Relaxed structures from a DFT study of one CO molecule in amorphous SiO2

They can include metastable forms, forms that only their symmetry keeps from distorting, and reference structures, such as a clean host or a free molecule. Many lattices were held, and may come from another functional. Learned potentials proposed many of the starting structures, and made any amorphous part.

A cell of the film with one added CO (1 C, 73 O and 36 Si atoms), relaxed in r2SCAN+rVV10:
110
Lattice="11.3752 -0.1831 0.0838 -0.1831 11.777 0.3769 0.0838 0.3769 11.9592" pbc="T T T"
O 2.438 0.18 0.28
Si 6.569 1.871 0.269
Si 2.953 10.505 0.488
Si 1.817 1.615 0.708
O 10.87 10.854 0.678
O 5.269 1.681 1.215
O 7.769 2.39 1.196
Si 3.939 5.632 1.319
O 0.384 1.668 1.449
O 4.558 4.178 1.624
O 2.807 2.274 1.797
Si 9.663 5.679 1.756
O 5.014 6.671 1.907
O 3.514 9.979 1.891
O 2.485 5.831 1.979
O 9.097 9.673 2.008
Si 4.333 2.66 2.107
O 11.231 5.506 2.12
Si 10.571 10.304 2.181
O 8.817 4.45 2.374
O 9.119 7.04 2.382
O 6.849 8.417 2.457
Si 8.333 2.93 2.601
O 0.246 9.349 2.567
Si 8.434 8.424 2.757
Si 10.982 1.259 2.923
O 9.552 1.959 2.946
Si 1.19 5.855 2.936
Si 5.673 7.502 3.093
O 10.606 11.429 3.354
Si 3.735 9.78 3.459
O 4.661 2.55 3.692
O 7.249 2.828 3.802
O 1.159 7.237 3.785
O 4.55 8.426 3.775
O 1.309 4.603 3.964
Si 0.926 8.83 3.95
O 4.616 11.02 4.006
O 0.413 2.088 4.088
O 6.294 6.556 4.248
O 2.31 9.636 4.195
O 8.747 8.643 4.317
Si 5.947 2.385 4.673
Si 0.413 3.551 4.798
O 10.284 3.981 4.996
O 7.086 10.504 5.051
O 5.995 0.873 5.235
O 0.006 9.158 5.218
Si 5.601 11.094 5.291
O 8.602 6.029 5.352
Si 7.111 6.624 5.644
Si 8.035 9.323 5.584
O 5.858 3.275 6.023
Si 9.434 4.838 6.069
O 0.986 3.357 6.294
O 7.17 8.123 6.258
O 4.967 10.14 6.432
O 9.198 9.838 6.566
Si 10.75 9.389 6.72
O 8.338 3.876 6.774
O 6.412 5.7 6.763
Si 6.755 4.139 7.051
O 10.452 5.479 7.141
O 2.705 11.083 7.155
O 0.11 10.841 7.292
O 2.968 8.462 7.377
Si 3.752 9.895 7.45
Si 0.658 2.588 7.659
O 10.85 8.099 7.676
O 1.558 1.261 7.777
O 10.465 1.909 7.865
O 1.335 6.474 8.048
Si 1.402 11.44 8.042
Si 11.102 6.573 8.132
O 6.492 3.869 8.613
Si 2.522 7.442 8.578
C 4.643 1.466 8.848
O 0.941 3.556 8.926
O 4.308 9.976 8.944
O 3.855 6.705 9.128
Si 9.964 1.27 9.27
O 8.381 0.947 9.351
O 3.993 2.107 9.524
O 1.612 10.768 9.5
O 10.365 6.466 9.566
O 1.834 8.194 9.847
O 10.579 11.669 9.965
Si 6.892 4.491 10.06
O 6.487 10.68 10.12
O 8.502 4.719 10.197
O 6.124 5.906 10.273
Si 5.075 9.943 10.338
Si 0.391 3.387 10.449
O 10.462 2.224 10.487
Si 4.798 6.823 10.452
Si 1.254 9.538 10.489
Si 9.844 5.481 10.73
O 5.222 8.373 10.747
Si 7.523 11.687 10.809
O 11.021 9.304 10.852
O 6.383 3.382 11.115
O 11.135 4.565 11.1
Si 10.287 10.703 11.24
O 1.637 2.872 11.335
O 8.682 10.709 11.392
O 4.277 10.857 11.412
O 7.014 0.815 11.576
O 3.923 6.264 11.692
O 1.966 9.798 11.911
O 9.499 6.211 12.123

A cell of the film with one added CO (1 C, 73 O and 36 Si atoms), relaxed in r2SCAN+rVV10:
110
Lattice="11.3752 -0.1831 0.0838 -0.1831 11.777 0.3769 0.0838 0.3769 11.9592" pbc="T T T"
O 2.453 0.192 0.287
Si 6.562 1.878 0.27
Si 2.961 10.513 0.502
Si 1.827 1.627 0.708
O 10.872 10.851 0.672
O 5.27 1.678 1.225
O 7.755 2.436 1.185
Si 3.938 5.627 1.338
O 0.39 1.671 1.439
O 4.576 4.181 1.652
O 2.809 2.291 1.801
Si 9.636 5.672 1.755
O 2.458 5.797 1.946
O 4.985 6.682 1.942
O 3.52 9.989 1.908
O 9.09 9.679 2
Si 4.337 2.66 2.119
O 11.209 5.505 2.095
Si 10.569 10.296 2.172
O 8.8 4.46 2.419
O 9.107 7.048 2.357
O 6.837 8.427 2.436
Si 8.324 2.932 2.603
O 0.236 9.336 2.563
Si 8.42 8.429 2.742
Si 10.978 1.253 2.906
O 9.551 1.957 2.913
Si 1.17 5.836 2.909
Si 5.675 7.515 3.106
O 10.606 11.424 3.341
Si 3.733 9.784 3.476
O 4.657 2.527 3.704
O 7.249 2.79 3.806
O 1.153 7.215 3.767
O 4.572 8.448 3.808
O 1.262 4.578 3.934
Si 0.919 8.808 3.942
O 4.591 11.035 4.036
O 0.398 2.064 4.085
O 6.346 6.587 4.248
O 2.302 9.613 4.194
O 8.733 8.64 4.304
Si 5.945 2.369 4.683
Si 0.395 3.525 4.795
O 10.268 3.945 5.022
O 7.076 10.503 5.048
C 3.663 5.545 5.093
O 0.004 9.127 5.216
O 5.987 0.866 5.274
Si 5.593 11.088 5.309
O 8.633 6.028 5.371
Si 8.042 9.332 5.578
Si 7.147 6.636 5.653
O 5.855 3.287 6.012
Si 9.438 4.822 6.093
O 3.423 5.509 6.202
O 1.002 3.337 6.279
O 7.202 8.13 6.279
O 4.975 10.117 6.446
O 9.213 9.862 6.541
Si 10.754 9.383 6.714
O 8.331 3.872 6.796
O 6.428 5.709 6.757
Si 6.746 4.143 7.053
O 10.465 5.456 7.162
O 2.719 11.077 7.156
O 0.129 10.827 7.284
O 2.963 8.457 7.406
Si 3.756 9.885 7.465
Si 0.677 2.58 7.654
O 10.823 8.093 7.675
O 1.573 1.252 7.785
O 10.482 1.907 7.864
Si 1.416 11.431 8.043
O 1.315 6.483 8.093
Si 11.082 6.574 8.15
O 6.455 3.867 8.606
Si 2.521 7.435 8.607
O 0.964 3.554 8.916
O 4.315 9.995 8.955
O 3.858 6.699 9.148
Si 9.98 1.267 9.269
O 8.395 0.959 9.361
O 1.615 10.755 9.499
O 10.32 6.471 9.572
O 1.854 8.189 9.886
O 10.582 11.656 9.955
Si 6.875 4.476 10.053
O 6.485 10.708 10.12
O 8.491 4.676 10.181
O 6.139 5.907 10.273
Si 5.084 9.95 10.348
Si 0.411 3.391 10.439
O 10.494 2.213 10.485
Si 4.814 6.824 10.463
Si 1.262 9.537 10.505
Si 9.821 5.458 10.723
O 5.239 8.378 10.746
Si 7.533 11.698 10.816
O 11.027 9.296 10.858
O 6.348 3.371 11.104
O 11.136 4.567 11.074
Si 10.289 10.696 11.234
O 1.661 2.886 11.331
O 8.685 10.704 11.386
O 4.288 10.854 11.431
O 7.037 0.822 11.594
O 3.952 6.262 11.71
O 1.965 9.816 11.927
O 9.453 6.161 12.122

A cell of the film with one added CO (1 C, 73 O and 36 Si atoms), relaxed in r2SCAN+rVV10:
110
Lattice="11.3752 -0.1831 0.0838 -0.1831 11.777 0.3769 0.0838 0.3769 11.9592" pbc="T T T"
O 2.43 0.167 0.333
Si 6.551 1.879 0.269
Si 2.944 10.496 0.513
Si 1.804 1.614 0.711
O 10.909 10.862 0.661
O 5.249 1.692 1.212
O 7.743 2.425 1.19
Si 3.935 5.647 1.323
O 0.367 1.69 1.443
O 4.567 4.196 1.621
O 2.79 2.312 1.78
Si 9.684 5.662 1.755
O 5.024 6.694 1.869
O 3.519 9.956 1.905
O 2.504 5.842 2.027
O 9.162 9.634 1.96
Si 4.319 2.679 2.102
O 11.254 5.48 2.103
Si 10.617 10.298 2.161
O 8.836 4.439 2.382
O 9.16 7.018 2.406
O 6.893 8.406 2.408
Si 8.32 2.93 2.601
O 0.308 9.367 2.567
Si 8.474 8.414 2.729
Si 10.962 1.255 2.912
O 9.519 1.929 2.938
Si 1.188 5.843 2.952
Si 5.715 7.5 3.055
O 10.612 11.422 3.334
Si 3.765 9.762 3.469
O 4.643 2.561 3.687
O 7.234 2.838 3.8
O 1.126 7.222 3.803
O 4.621 8.43 3.773
O 1.298 4.59 3.978
Si 0.946 8.822 3.96
O 4.62 11.023 4.008
O 0.387 2.081 4.081
O 6.344 6.529 4.186
O 2.353 9.582 4.224
O 8.77 8.686 4.282
Si 5.928 2.404 4.671
Si 0.395 3.537 4.802
O 10.266 3.97 5.001
O 7.099 10.549 5.048
O 5.973 0.895 5.242
O 0.022 9.175 5.216
Si 5.604 11.113 5.293
O 8.627 6.056 5.369
Si 8.041 9.347 5.546
Si 7.119 6.634 5.605
O 5.836 3.3 6.015
Si 9.429 4.838 6.075
O 7.143 8.149 6.174
O 0.97 3.33 6.294
O 4.974 10.161 6.439
O 9.202 9.823 6.552
O 6.398 5.729 6.724
Si 10.754 9.377 6.721
O 8.313 3.894 6.773
Si 6.729 4.171 7.041
O 10.463 5.445 7.153
O 2.704 11.092 7.174
O 0.113 10.817 7.315
O 2.984 8.474 7.39
Si 3.761 9.911 7.46
Si 0.637 2.573 7.663
O 10.842 8.066 7.657
O 1.543 1.253 7.812
O 10.444 1.89 7.86
O 1.356 6.472 8.03
Si 11.12 6.547 8.129
Si 1.399 11.433 8.066
O 6.459 3.919 8.603
Si 2.53 7.446 8.578
O 0.9 3.558 8.924
O 4.328 10.009 8.949
O 7.781 7.823 8.989
O 3.858 6.705 9.132
C 8.401 8.751 9.209
Si 9.945 1.24 9.261
O 8.361 0.931 9.357
O 1.611 10.759 9.522
O 10.413 6.429 9.577
O 1.83 8.186 9.848
O 10.56 11.637 9.945
Si 6.87 4.499 10.063
O 8.482 4.736 10.195
O 6.482 10.674 10.17
O 6.09 5.894 10.338
Si 0.369 3.357 10.449
Si 5.058 9.953 10.363
O 10.446 2.188 10.482
Si 4.773 6.826 10.473
Si 1.253 9.525 10.507
Si 9.841 5.463 10.736
O 5.19 8.38 10.766
Si 7.521 11.69 10.843
O 11.021 9.289 10.875
O 6.367 3.36 11.088
O 11.106 4.518 11.13
Si 10.287 10.696 11.243
O 1.633 2.829 11.307
O 8.689 10.745 11.45
O 4.259 10.872 11.428
O 7.009 0.816 11.605
O 3.868 6.279 11.7
O 1.97 9.781 11.927
O 9.502 6.209 12.124

A cell of the film with one added CO (1 C, 73 O and 36 Si atoms), relaxed in r2SCAN+rVV10:
110
Lattice="11.3752 -0.1831 0.0838 -0.1831 11.777 0.3769 0.0838 0.3769 11.9592" pbc="T T T"
O 2.444 0.163 0.285
Si 6.574 1.858 0.261
Si 2.949 10.484 0.494
Si 1.819 1.604 0.685
O 10.869 10.839 0.683
O 5.283 1.687 1.22
O 7.79 2.384 1.165
Si 3.944 5.642 1.312
O 0.39 1.667 1.433
O 4.567 4.19 1.62
O 2.812 2.292 1.753
Si 9.673 5.691 1.761
O 5.023 6.68 1.896
O 3.504 9.958 1.898
O 2.493 5.846 1.977
O 9.094 9.674 2.022
Si 4.335 2.67 2.095
O 11.237 5.515 2.143
Si 10.571 10.3 2.191
O 8.819 4.451 2.346
O 9.114 7.04 2.4
O 6.847 8.422 2.492
Si 8.34 2.93 2.572
O 0.241 9.346 2.588
Si 8.434 8.426 2.778
Si 10.99 1.266 2.909
O 9.562 1.967 2.933
Si 1.206 5.863 2.946
Si 5.665 7.497 3.104
O 10.613 11.436 3.353
Si 3.733 9.771 3.465
O 4.653 2.555 3.683
O 7.245 2.819 3.76
O 1.176 7.242 3.8
O 4.532 8.408 3.785
O 1.342 4.607 3.97
Si 0.929 8.833 3.97
O 4.633 11.005 3.993
O 0.427 2.099 4.067
O 2.309 9.65 4.211
O 6.273 6.543 4.259
O 8.761 8.651 4.334
Si 5.952 2.386 4.649
Si 0.423 3.558 4.784
O 10.302 4.013 4.951
O 7.094 10.505 5.075
O 5.992 0.876 5.218
O 0.012 9.152 5.243
O 8.598 6.038 5.327
Si 5.605 11.094 5.286
Si 7.107 6.619 5.645
Si 8.041 9.319 5.603
O 5.903 3.275 5.999
Si 9.453 4.859 6.033
O 0.946 3.34 6.293
O 7.164 8.118 6.259
O 4.954 10.155 6.43
O 9.201 9.822 6.595
O 8.381 3.877 6.744
Si 10.759 9.391 6.745
O 6.435 5.687 6.775
Si 6.8 4.125 7.036
O 10.467 5.511 7.101
O 2.706 11.118 7.179
O 0.114 10.854 7.301
O 2.95 8.488 7.375
Si 3.742 9.916 7.453
Si 0.613 2.582 7.661
O 10.871 8.109 7.715
O 1.539 1.276 7.832
O 10.431 1.872 7.858
O 3.594 3.64 7.878
O 1.353 6.469 8.035
Si 11.119 6.568 8.128
Si 1.398 11.456 8.068
O 6.567 3.835 8.598
Si 2.522 7.455 8.57
O 0.84 3.579 8.92
O 4.308 9.986 8.944
C 3.758 3.745 8.998
O 3.861 6.723 9.11
O 8.359 0.915 9.35
Si 9.939 1.241 9.269
O 1.604 10.761 9.514
O 10.396 6.419 9.563
O 1.83 8.185 9.848
O 10.565 11.648 9.972
Si 6.902 4.47 10.056
O 6.48 10.667 10.121
O 8.502 4.725 10.233
O 6.113 5.878 10.246
Si 5.071 9.928 10.34
Si 4.801 6.81 10.439
O 10.415 2.204 10.489
Si 0.344 3.364 10.456
Si 1.246 9.525 10.497
O 5.233 8.358 10.734
Si 9.853 5.477 10.751
Si 7.515 11.664 10.822
O 11.013 9.286 10.861
O 6.382 3.356 11.097
O 11.113 4.53 11.157
Si 10.278 10.684 11.25
O 1.618 2.817 11.286
O 8.674 10.687 11.405
O 4.274 10.831 11.422
O 7.009 0.791 11.589
O 3.923 6.269 11.684
O 1.958 9.781 11.92
O 9.529 6.25 12.126

A cell of the film with one added CO (1 C, 73 O and 36 Si atoms), relaxed in r2SCAN+rVV10:
110
Lattice="11.3752 -0.1831 0.0838 -0.1831 11.777 0.3769 0.0838 0.3769 11.9592" pbc="T T T"
Si 6.47 1.888 0.244
O 2.402 0.179 0.381
Si 2.903 10.5 0.561
Si 1.744 1.62 0.728
O 10.893 10.88 0.688
O 5.164 1.657 1.175
O 7.597 2.553 1.168
Si 3.927 5.632 1.33
O 0.326 1.685 1.492
O 4.59 4.19 1.605
O 2.735 2.395 1.739
Si 9.683 5.619 1.801
O 5.031 6.674 1.85
O 9.226 9.541 1.943
O 3.458 9.945 1.954
Si 4.279 2.682 2.067
O 11.265 5.393 2.066
O 2.516 5.823 2.075
Si 10.633 10.284 2.186
O 6.952 8.321 2.344
O 8.827 4.415 2.449
O 9.247 6.972 2.526
Si 8.229 2.93 2.593
O 0.374 9.415 2.613
O 9.371 1.84 2.83
Si 8.511 8.366 2.751
Si 10.842 1.24 2.909
Si 1.167 5.798 2.954
Si 5.758 7.464 3.022
O 10.536 11.405 3.357
Si 3.773 9.705 3.498
O 4.597 2.554 3.653
O 4.697 8.415 3.749
O 2.282 0.362 3.792
O 7.176 2.821 3.817
O 1.03 7.174 3.797
O 1.27 4.547 3.986
Si 0.949 8.779 3.997
O 4.626 10.972 4.028
O 0.155 2.12 4.11
O 6.371 6.512 4.179
O 8.713 8.727 4.298
O 2.408 9.406 4.303
C 2.507 1.013 4.7
Si 5.856 2.405 4.673
Si 0.3 3.565 4.821
O 10.214 4.075 5.013
O 7.083 10.602 5.128
O 0.015 9.159 5.245
O 5.87 0.905 5.269
Si 5.566 11.112 5.337
O 8.608 6.143 5.457
Si 7.078 6.668 5.629
Si 8.005 9.369 5.583
O 5.756 3.326 5.999
Si 9.375 4.887 6.122
O 7.078 8.183 6.197
O 0.879 3.33 6.305
O 4.925 10.156 6.474
O 9.18 9.816 6.582
O 8.24 3.914 6.745
O 6.331 5.753 6.723
Si 10.729 9.365 6.744
Si 6.659 4.19 7.022
O 10.392 5.432 7.246
O 2.663 11.079 7.226
O 0.083 10.81 7.339
O 2.93 8.465 7.429
Si 3.718 9.896 7.501
Si 0.568 2.567 7.675
O 10.797 8.068 7.695
O 1.487 1.256 7.83
O 10.38 1.87 7.866
O 1.281 6.471 8.105
Si 1.355 11.435 8.106
Si 11.045 6.557 8.199
O 6.405 3.932 8.583
Si 2.471 7.442 8.62
O 0.823 3.553 8.935
O 4.283 10.001 8.99
O 3.802 6.694 9.153
Si 9.882 1.233 9.272
O 8.304 0.899 9.355
O 10.307 6.472 9.636
O 1.568 10.774 9.566
O 1.797 8.197 9.894
O 10.522 11.648 9.977
Si 6.804 4.492 10.052
O 8.413 4.723 10.227
O 6.442 10.652 10.211
O 6.053 5.907 10.321
Si 5.015 9.941 10.404
O 10.35 2.201 10.49
Si 0.284 3.355 10.458
Si 4.724 6.819 10.487
Si 1.214 9.535 10.546
Si 9.76 5.469 10.777
O 5.136 8.367 10.798
O 10.979 9.298 10.902
Si 7.482 11.674 10.865
O 6.26 3.333 11.034
O 11.037 4.526 11.136
O 1.536 2.8 11.312
Si 10.259 10.708 11.279
O 8.658 10.727 11.459
O 4.222 10.861 11.477
O 7.005 0.826 11.63
O 3.825 6.257 11.711
O 1.922 9.795 11.967
O 9.428 6.185 12.185

A cell of the film with one added CO (1 C, 73 O and 36 Si atoms), relaxed in r2SCAN+rVV10:
110
Lattice="11.3752 -0.1831 0.0838 -0.1831 11.777 0.3769 0.0838 0.3769 11.9592" pbc="T T T"
O 2.501 0.171 0.224
Si 6.621 1.849 0.281
Si 2.991 10.484 0.437
Si 1.901 1.595 0.709
O 10.888 10.805 0.679
O 5.333 1.663 1.241
O 7.816 2.421 1.183
Si 3.958 5.626 1.271
O 0.454 1.628 1.412
O 4.53 4.144 1.518
Si 9.694 5.697 1.741
O 3.534 9.93 1.835
O 2.868 2.183 1.856
O 5.078 6.607 1.877
O 2.514 5.84 1.953
O 9.068 9.727 2.05
Si 4.38 2.654 2.101
O 11.254 5.515 2.134
Si 10.568 10.309 2.194
O 9.147 7.082 2.308
O 8.821 4.495 2.379
O 6.85 8.406 2.49
Si 8.395 2.953 2.583
O 0.217 9.333 2.58
Si 8.441 8.434 2.756
Si 11.056 1.273 2.9
O 9.659 2.029 2.87
Si 1.229 5.864 2.929
Si 5.679 7.455 3.082
Si 3.753 9.733 3.401
O 10.638 11.448 3.351
O 4.74 2.64 3.68
O 4.508 8.345 3.727
O 7.343 2.777 3.807
O 1.208 7.247 3.773
Si 0.947 8.833 3.942
O 4.692 10.942 3.909
O 0.508 2.109 4.047
O 1.358 4.624 3.972
O 2.327 9.659 4.148
O 6.284 6.509 4.244
O 8.782 8.594 4.319
Si 6.012 2.366 4.652
Si 0.474 3.55 4.794
O 10.334 3.96 4.993
O 5.967 0.832 5.143
O 7.131 10.466 5.055
O 0.051 9.143 5.231
Si 5.63 11.045 5.224
O 8.608 5.985 5.304
Si 7.119 6.573 5.626
Si 8.062 9.265 5.587
C 9.257 0.875 5.735
O 5.967 3.201 6.034
Si 9.484 4.842 6.046
O 7.177 8.072 6.242
O 1.032 3.345 6.297
O 4.966 10.097 6.352
O 8.392 0.836 6.47
O 9.221 9.75 6.589
Si 10.796 9.385 6.729
O 8.423 3.889 6.813
O 6.441 5.647 6.754
Si 6.826 4.099 7.063
O 10.51 5.549 7.065
O 2.718 11.055 7.099
O 0.11 10.889 7.255
O 3.002 8.443 7.371
Si 3.777 9.88 7.404
Si 0.753 2.593 7.684
O 10.969 8.132 7.725
O 1.631 1.249 7.784
O 10.56 1.948 7.955
O 1.388 6.44 8.046
Si 1.434 11.43 8.005
Si 11.162 6.578 8.118
O 6.548 3.829 8.618
Si 2.577 7.412 8.566
O 1.08 3.556 8.946
O 4.381 10.017 8.876
O 3.924 6.682 9.089
Si 10.069 1.281 9.351
O 1.637 10.708 9.436
O 8.48 0.999 9.455
O 10.385 6.428 9.526
O 1.898 8.151 9.848
O 10.635 11.643 9.985
Si 6.94 4.449 10.066
O 6.533 10.737 10.084
O 8.554 4.667 10.214
O 6.174 5.87 10.277
Si 5.137 9.955 10.277
Si 4.864 6.821 10.415
Si 0.529 3.405 10.473
Si 1.287 9.5 10.452
O 10.634 2.199 10.561
Si 9.899 5.452 10.714
O 5.307 8.378 10.658
O 11.055 9.258 10.827
Si 7.585 11.686 10.835
O 6.413 3.333 11.105
O 11.223 4.578 11.077
Si 10.324 10.652 11.236
O 1.784 2.931 11.374
O 8.717 10.65 11.375
O 4.315 10.828 11.364
O 7.079 0.775 11.634
O 3.953 6.316 11.655
O 1.985 9.797 11.87
O 9.556 6.19 12.101

A cell of the film with one added CO (1 C, 73 O and 36 Si atoms), relaxed in r2SCAN+rVV10:
110
Lattice="11.7281 0.0129 -0.0083 0.0129 11.4017 0.174 -0.0083 0.174 11.5722" pbc="T T T"
Si 3.395 1.833 0.234
Si 11.465 8.782 0.219
O 2.458 0.527 0.276
Si 2.352 10.314 0.259
O 3.638 5.282 0.405
Si 5.243 5.383 0.515
O 0.786 9.96 0.506
O 8.784 6.44 0.841
O 7.831 11.147 0.939
O 11.365 3.283 1.027
O 3.219 9.471 1.35
O 10.861 8.029 1.534
O 5.851 9.423 1.554
O 3.843 2.455 1.671
Si 9.364 7.491 1.929
Si 7.333 9.968 1.932
O 8.365 8.745 2.039
O 5.479 5.635 2.101
Si 4.47 9.845 2.303
Si 0.073 3.673 2.531
O 4.4 11.431 2.472
Si 4.513 1.52 2.816
O 1.607 3.256 2.776
O 11.655 5.275 2.891
O 6.094 1.777 3.059
O 8.714 1.37 3.332
O 9.485 6.685 3.331
O 7.178 10.67 3.385
O 10.822 2.858 3.483
Si 4.923 5.555 3.632
Si 7.246 0.8 3.687
O 3.834 4.375 3.794
O 4.441 9.303 3.812
C 1.18 11.109 3.848
Si 2.707 3.235 3.97
Si 10.813 6.059 4.034
O 3.559 1.841 4.089
Si 9.425 2.561 4.177
O 8.33 3.767 4.181
O 4.163 6.842 4.237
O 6.26 5.4 4.521
O 11.507 7.318 4.805
O 0.596 11.295 4.805
Si 4.107 8.264 4.989
O 10.501 4.99 5.228
O 7.041 0.796 5.282
O 1.823 3.356 5.315
Si 7.312 4.45 5.253
O 2.63 8.634 5.558
O 9.743 2.116 5.691
O 6.438 3.297 5.976
O 9.604 8.833 5.977
Si 10.922 7.912 6.21
O 5.11 8.346 6.265
O 8.178 5.266 6.361
Si 6.676 1.79 6.495
Si 9.772 5.278 6.667
Si 2.071 3.689 6.862
O 2.261 5.301 6.934
O 9.355 11.148 6.899
Si 9.381 1.302 7.039
O 0.403 8.673 6.957
Si 2.011 8.813 7.044
O 5.333 1.234 7.146
O 10.333 6.711 7.134
O 7.196 9.572 7.141
Si 8.813 9.664 7.125
O 3.401 2.983 7.392
O 7.913 1.782 7.543
Si 5.809 8.87 7.632
O 2.384 10.223 7.743
O 0.854 3.224 7.802
O 10.122 4.198 7.8
O 2.704 7.666 7.988
O 10.507 1.633 8.14
Si 4.379 2.007 8.188
Si 2.236 6.157 8.296
Si 11.121 3.1 8.441
O 4.87 9.906 8.476
O 9.307 9.144 8.584
O 6.14 7.638 8.656
O 0.712 6.233 8.831
O 3.556 0.802 8.89
Si 3.455 10.588 8.917
O 5.322 2.938 9.141
O 3.084 5.376 9.438
O 11.194 3.266 10.037
O 7.892 6.113 9.985
O 8.484 11.205 10.043
Si 6.823 7.34 10.099
Si 8.874 9.625 10.061
O 10.432 6.171 10.445
Si 0.265 6.412 10.366
O 2.894 10.08 10.354
O 7.617 8.705 10.559
O 7.32 2.037 10.709
Si 5.885 2.748 10.656
Si 2.625 4.819 10.906
O 0.563 7.908 10.88
O 2.685 3.198 10.951
O 10.142 9.495 11.035
Si 8.327 0.846 11.114
Si 9.028 5.74 11.076
O 4.856 1.63 11.234
O 1.144 5.368 11.241
O 5.767 6.836 11.228
Si 10.339 3.096 11.403
O 9.106 4.165 11.416
O 9.718 1.598 11.503
O 5.874 4.166 11.473

A cell of the film with one added CO (1 C, 73 O and 36 Si atoms), relaxed in r2SCAN+rVV10:
110
Lattice="11.7281 0.0129 -0.0083 0.0129 11.4017 0.174 -0.0083 0.174 11.5722" pbc="T T T"
Si 3.384 1.838 0.232
Si 11.459 8.782 0.204
O 2.449 0.528 0.277
Si 2.35 10.314 0.252
O 3.631 5.289 0.4
Si 5.237 5.387 0.51
O 0.787 9.952 0.512
O 8.766 6.428 0.836
O 7.834 11.151 0.935
O 11.357 3.289 1.017
O 3.216 9.474 1.348
O 10.858 7.998 1.499
O 5.853 9.433 1.544
O 3.841 2.454 1.668
Si 9.358 7.484 1.915
Si 7.339 9.969 1.924
O 8.361 8.738 2.019
O 5.473 5.638 2.096
Si 4.473 9.845 2.298
Si 0.068 3.675 2.523
O 4.384 11.429 2.476
Si 4.506 1.519 2.817
O 1.601 3.255 2.765
O 11.653 5.276 2.886
O 6.088 1.77 3.056
O 8.707 1.377 3.325
O 9.481 6.686 3.321
O 7.183 10.667 3.38
O 10.814 2.861 3.472
C 11.107 10.578 3.52
Si 4.914 5.554 3.627
Si 7.244 0.797 3.682
O 3.826 4.375 3.783
O 4.447 9.294 3.803
Si 2.698 3.233 3.962
Si 10.808 6.061 4.026
O 3.552 1.843 4.087
Si 9.418 2.568 4.17
O 8.325 3.773 4.176
O 4.155 6.839 4.237
O 0.188 10.942 4.233
O 6.25 5.398 4.518
O 11.499 7.321 4.797
Si 4.103 8.264 4.984
Si 7.305 4.452 5.249
O 10.495 4.993 5.221
O 7.04 0.793 5.278
O 1.813 3.363 5.305
O 2.626 8.633 5.551
O 9.742 2.117 5.681
O 6.436 3.294 5.97
O 9.597 8.836 5.971
Si 10.915 7.914 6.204
O 5.106 8.35 6.261
O 8.172 5.266 6.357
Si 6.675 1.788 6.49
Si 9.767 5.28 6.66
Si 2.071 3.693 6.851
O 2.262 5.304 6.926
O 0.395 8.681 6.945
O 9.357 11.151 6.889
Si 9.38 1.305 7.031
Si 2.004 8.817 7.034
O 5.334 1.232 7.144
O 10.326 6.713 7.127
O 7.192 9.579 7.137
Si 8.809 9.668 7.12
O 3.403 2.985 7.374
O 7.913 1.783 7.537
Si 5.804 8.876 7.627
O 2.377 10.226 7.736
O 0.856 3.228 7.795
O 10.121 4.2 7.792
O 2.691 7.669 7.983
O 10.509 1.636 8.13
Si 4.375 2.01 8.179
Si 2.229 6.159 8.289
Si 11.123 3.103 8.432
O 4.865 9.912 8.469
O 9.305 9.151 8.579
O 6.135 7.645 8.651
O 0.702 6.224 8.819
O 3.546 0.808 8.879
Si 3.449 10.594 8.907
O 5.314 2.941 9.134
O 3.075 5.379 9.434
O 11.197 3.269 10.028
O 7.885 6.115 9.973
O 8.472 11.21 10.034
Si 6.818 7.344 10.093
Si 8.87 9.632 10.056
O 2.891 10.085 10.347
O 10.424 6.181 10.441
Si 0.257 6.42 10.352
O 7.617 8.707 10.553
O 7.31 2.038 10.709
Si 5.875 2.75 10.651
O 0.556 7.924 10.844
Si 2.616 4.827 10.904
O 2.671 3.205 10.955
O 10.139 9.515 11.03
Si 8.322 0.85 11.107
Si 9.019 5.74 11.065
O 4.842 1.633 11.225
O 1.137 5.383 11.237
O 5.763 6.839 11.223
Si 10.336 3.099 11.391
O 9.1 4.163 11.395
O 9.715 1.601 11.489
O 5.865 4.169 11.467
